Relaxed crystal structures

K6Fe2O5 (Cm), relaxed in r2SCAN:
{"group": "Cm", "cell": {"a": 6.901, "b": 11.29, "c": 6.627, "beta": 94.5}, "sites": [["K", "2a", 0, 0, 0], ["K", "2a", 0.2807, 0, 0.6633], ["K", "4b", 0.1359, 0.2934, 0.8251], ["K", "4b", 0.1385, 0.2561, 0.3319], ["Fe", "2a", 0.4333, 0, 0.165], ["Fe", "2a", 0.8258, 0, 0.5217], ["O", "2a", 0.5654, 0, 0.4221], ["O", "4b", 0.3407, 0.1395, 0.0517], ["O", "4b", 0.441, 0.3599, 0.6025]]}
